Relaxed structures: Fm-3m Au(111) on Pnma SnSe(100)

16 cells of Au(111) on 6 of SnSe(100), with [2-1-1] along [012]; the film is strained by +0.2% and −3.1% in the plane and +2.0% along its normal. The learned potential PET-MAD placed the film on the substrate, for up to three pairs of terminations. DFT then relaxed up to 6 Å on each side of the interface, with the rest of the substrate held and the rest of the film rigid, and the same atoms of each slab alone.

The interface (Au80Se48Sn48), relaxed in r2SCAN+rVV10:
176
Lattice="4.1122 9.2161 0 -12.3366 0 0 0 0 46.08" pbc="T T F"
Sn -9.268 4.126 6.651
Sn -5.156 4.126 6.651
Sn -1.044 4.126 6.651
Sn -5.156 8.734 6.651
Sn -1.044 8.734 6.651
Sn 3.068 8.734 6.651
Se -7.212 2.27 6.955
Se -3.1 2.27 6.955
Se 1.012 2.27 6.955
Se -7.212 6.878 6.955
Se -3.1 6.878 6.955
Se 1.012 6.878 6.955
Se -9.27 4.575 9.353
Se -5.158 4.575 9.353
Se -1.045 4.575 9.353
Se -5.158 9.184 9.353
Se -1.045 9.184 9.353
Se 3.067 9.184 9.353
Sn -11.327 1.81 9.655
Sn -7.215 1.81 9.655
Sn -3.103 1.81 9.655
Sn -7.215 6.418 9.655
Sn -3.103 6.418 9.655
Sn 1.01 6.418 9.655
Sn -9.252 2.869 12.415
Sn -5.14 2.869 12.415
Sn -1.028 2.869 12.415
Sn -5.14 7.477 12.415
Sn -1.028 7.477 12.415
Sn 3.084 7.477 12.415
Se -11.309 0.089 12.75
Se -7.196 0.089 12.75
Se -3.084 0.089 12.75
Se -7.196 4.697 12.75
Se -3.084 4.697 12.75
Se 1.028 4.697 12.75
Se -9.252 2.393 15.139
Se -5.14 2.393 15.139
Se -1.028 2.393 15.139
Se -5.14 7.001 15.139
Se -1.028 7.001 15.139
Se 3.084 7.001 15.139
Sn -11.309 0.565 15.475
Sn -7.196 0.565 15.475
Sn -3.084 0.565 15.475
Sn -7.196 5.173 15.475
Sn -3.084 5.173 15.475
Sn 1.028 5.173 15.475
Sn -9.252 4.043 18.157
Sn -5.14 4.043 18.157
Sn -1.028 4.043 18.157
Sn -5.14 8.651 18.157
Sn -1.028 8.651 18.157
Sn 3.084 8.651 18.157
Se -11.309 2.216 18.493
Se -7.196 2.216 18.493
Se -3.084 2.216 18.493
Se -7.196 6.824 18.493
Se -3.084 6.824 18.493
Se 1.028 6.824 18.493
Se -9.252 4.519 20.882
Se -5.14 4.519 20.882
Se -1.028 4.519 20.882
Se -5.14 9.128 20.882
Se -1.028 9.128 20.882
Se 3.084 9.128 20.882
Sn -11.309 1.739 21.218
Sn -7.196 1.739 21.218
Sn -3.084 1.739 21.218
Sn -7.196 6.347 21.218
Sn -3.084 6.347 21.218
Sn 1.028 6.347 21.218
Sn -9.267 2.841 23.9
Sn -5.128 2.838 23.917
Sn -1.007 2.85 23.883
Sn -5.129 7.476 23.912
Sn -0.999 7.491 23.913
Sn 3.099 7.48 23.883
Se -11.297 0.079 24.222
Se -3.071 0.085 24.242
Se -7.199 4.656 24.189
Se -3.072 4.679 24.187
Se 1.032 4.678 24.22
Se -7.192 0.077 24.27
Se -1.027 2.425 26.616
Se 3.122 7.036 26.605
Se -9.275 2.434 26.652
Se -5.116 2.45 26.671
Se -5.147 6.963 26.665
Se -0.982 7.038 26.666
Sn -7.227 5.147 26.926
Sn -3.037 5.182 26.921
Sn -11.297 0.566 27.011
Sn -7.19 0.607 27.047
Sn -3.062 0.581 27.032
Sn 1.046 5.172 27.01
Au -0.193 4.039 29.639
Au -7.648 4.626 29.628
Au -3.054 8.106 29.639
Au 1.828 8.653 29.627
Au -9.752 0.007 29.687
Au -4.823 0.595 29.721
Au 0.056 1.164 29.689
Au -7.401 1.728 29.725
Au -2.502 2.315 29.71
Au -9.953 2.886 29.664
Au -5.089 3.447 29.665
Au -2.791 5.189 29.666
Au 2.076 5.771 29.683
Au -5.35 6.38 29.674
Au -0.509 6.936 29.651
Au -7.956 7.494 29.688
Au -8.09 0.215 32.13
Au -3.192 0.799 32.135
Au -10.643 1.381 32.125
Au -5.763 1.952 32.132
Au -0.873 2.532 32.108
Au -8.328 3.116 32.092
Au -3.451 3.684 32.109
Au 1.433 4.251 32.112
Au -6.016 4.836 32.087
Au -1.138 5.403 32.09
Au -8.597 5.972 32.103
Au -3.704 6.562 32.091
Au 1.168 7.139 32.091
Au -6.289 7.706 32.116
Au -1.403 8.28 32.105
Au 3.474 8.862 32.105
Au -6.444 0.446 34.502
Au -1.561 1.022 34.502
Au -9.015 1.598 34.502
Au -4.131 2.174 34.502
Au 0.752 2.75 34.502
Au -6.702 3.326 34.502
Au -1.818 3.902 34.502
Au -9.272 4.478 34.502
Au -4.388 5.054 34.502
Au 0.495 5.63 34.502
Au -6.958 6.206 34.502
Au -2.075 6.782 34.502
Au 2.808 7.358 34.502
Au -4.645 7.934 34.502
Au 0.238 8.51 34.502
Au -7.215 9.086 34.502
Au -9.696 0.061 36.925
Au -4.813 0.637 36.925
Au 0.07 1.213 36.925
Au -7.383 1.789 36.925
Au -2.5 2.365 36.925
Au -9.953 2.941 36.925
Au -5.07 3.517 36.925
Au -0.187 4.093 36.925
Au -7.64 4.669 36.925
Au -2.757 5.245 36.925
Au 2.127 5.821 36.925
Au -5.327 6.397 36.925
Au -0.444 6.973 36.925
Au -7.897 7.549 36.925
Au -3.014 8.125 36.925
Au 1.869 8.701 36.925
Au -8.064 0.259 39.411
Au -3.18 0.835 39.411
Au -10.634 1.411 39.411
Au -5.751 1.987 39.411
Au -0.867 2.563 39.411
Au -8.321 3.139 39.411
Au -3.438 3.715 39.411
Au 1.446 4.291 39.411
Au -6.008 4.867 39.411
Au -1.124 5.443 39.411
Au -8.578 6.019 39.411
Au -3.694 6.595 39.411
Au 1.189 7.171 39.411
Au -6.265 7.747 39.411
Au -1.381 8.323 39.411
Au 3.502 8.899 39.411

The strained slab of Fm-3m Au(111) alone (Au80), relaxed in r2SCAN+rVV10:
80
Lattice="4.1122 9.2161 0 -12.3366 0 0 0 0 23.04" pbc="T T F"
Au -9.717 0.01 6.669
Au -4.834 0.586 6.667
Au 0.049 1.161 6.669
Au -7.404 1.738 6.668
Au -2.521 2.313 6.668
Au -9.974 2.89 6.669
Au -5.091 3.466 6.667
Au -0.208 4.042 6.668
Au -7.661 4.618 6.668
Au -2.778 5.193 6.668
Au 2.105 5.769 6.667
Au -5.348 6.346 6.668
Au -0.465 6.922 6.667
Au -7.918 7.497 6.668
Au -3.035 8.074 6.668
Au 1.848 8.649 6.667
Au -8.073 0.216 9.125
Au -3.191 0.791 9.125
Au -10.644 1.368 9.125
Au -5.76 1.944 9.124
Au -0.878 2.519 9.125
Au -8.33 3.096 9.125
Au -3.448 3.671 9.125
Au 1.436 4.247 9.125
Au -6.018 4.824 9.125
Au -1.134 5.399 9.125
Au -8.588 5.976 9.125
Au -3.704 6.551 9.125
Au 1.178 7.127 9.124
Au -6.275 7.704 9.125
Au -1.391 8.28 9.124
Au 3.491 8.855 9.124
Au -6.436 0.426 11.524
Au -1.553 1.002 11.524
Au -9.006 1.578 11.524
Au -4.123 2.154 11.524
Au 0.76 2.73 11.524
Au -6.693 3.306 11.524
Au -1.81 3.882 11.524
Au -9.263 4.458 11.524
Au -4.38 5.034 11.524
Au 0.503 5.61 11.524
Au -6.95 6.186 11.524
Au -2.067 6.762 11.524
Au 2.817 7.338 11.524
Au -4.637 7.914 11.524
Au 0.246 8.49 11.524
Au -7.207 9.066 11.524
Au -9.688 0.041 13.946
Au -4.804 0.617 13.946
Au 0.079 1.193 13.946
Au -7.374 1.769 13.946
Au -2.491 2.345 13.946
Au -9.944 2.921 13.946
Au -5.061 3.497 13.946
Au -0.178 4.073 13.946
Au -7.631 4.649 13.946
Au -2.748 5.225 13.946
Au 2.135 5.801 13.946
Au -5.318 6.377 13.946
Au -0.435 6.953 13.946
Au -7.888 7.529 13.946
Au -3.005 8.105 13.946
Au 1.878 8.681 13.946
Au -8.055 0.239 16.433
Au -3.172 0.815 16.433
Au -10.625 1.391 16.433
Au -5.742 1.967 16.433
Au -0.859 2.543 16.433
Au -8.312 3.119 16.433
Au -3.429 3.695 16.433
Au 1.454 4.271 16.433
Au -5.999 4.847 16.433
Au -1.116 5.423 16.433
Au -8.569 5.999 16.433
Au -3.686 6.575 16.433
Au 1.197 7.151 16.433
Au -6.256 7.727 16.433
Au -1.373 8.303 16.433
Au 3.51 8.879 16.433
